Relaxed point defects in BaLu2O4 (Cmcm)

Each is one defect in a periodic cell, named by the atoms that it adds and removes. Nearby atoms may have rearranged, and its site needn't be the most stable one. Unless it was free, the lattice is the bulk crystal's, which may come from another functional.

One Lu vacancy (Ba10Lu19O40, net moment 1 μB), relaxed in r2SCAN:
69
Lattice="-8.399 -5.5371 0 16.798 0 0 0 0 11.287" pbc="T T T"
O -5.17 -5.457 0.017
Lu -1.679 -1.491 0.747
Lu 1.733 -1.46 0.747
Lu 11.753 -1.295 0.718
Lu 5.245 -1.543 0.789
O 0.004 -2.913 1.126
O -3.391 -2.84 1.148
O 3.388 -2.836 1.119
O 6.518 -3.164 1.171
O 9.602 -1.948 1.754
O 8.782 -1.279 2.558
Ba -1.659 -4.282 2.72
Ba 1.716 -4.262 2.703
Ba 8.342 -4.212 2.689
Ba -5.016 -4.336 2.775
Ba 5.024 -4.335 2.831
O 11.74 -0.765 2.816
O 15.139 -0.76 2.796
O 1.683 -0.709 2.792
O 5.134 -0.704 2.825
O 0.017 -2.932 4.435
O 3.363 -2.885 4.446
O -3.341 -2.925 4.45
O 6.757 -2.893 4.494
O 10.106 -2.923 4.483
Lu -1.652 -1.512 4.803
Lu 1.674 -1.504 4.793
Lu 5.061 -1.511 4.826
Lu 11.79 -1.524 4.835
Lu 8.431 -1.601 4.979
O 0.005 -0.035 5.608
O 3.384 -0.021 5.596
O 6.785 -0.048 5.591
O 10.065 -0.044 5.585
O 13.449 -0.035 5.615
Lu -3.344 -4.06 6.417
Lu 0.018 -4.083 6.393
Lu 3.368 -4.069 6.384
Lu 6.718 -4.11 6.447
Lu 10.114 -4.104 6.376
O -1.668 -2.696 6.732
O 1.69 -2.689 6.72
O 5.057 -2.687 6.742
O 8.43 -2.691 6.773
O 11.768 -2.686 6.767
O -6.715 -4.914 8.36
O 6.704 -4.892 8.426
O -3.414 -4.768 8.449
O 3.386 -4.777 8.401
Ba -0.022 -1.39 8.449
Ba 3.391 -1.29 8.4
O 0.007 -4.776 8.46
Ba 13.422 -1.257 8.474
Ba 6.734 -1.224 8.519
Ba 10.074 -1.217 8.55
O 8.416 -2.804 9.995
O -1.698 -2.659 10.14
O 1.667 -2.612 10.111
O 5.114 -2.579 10.096
Lu 9.991 -4.168 10.267
O 11.547 -2.659 10.31
Lu 3.377 -3.953 10.428
Lu -3.417 -4.039 10.522
Lu 6.756 -4.029 10.486
Lu -0.006 -4.162 10.566
O 1.904 -5.336 11.194
O 13.395 -0.055 11.23
O -8.391 -5.535 11.267
O -1.886 -5.394 11.257
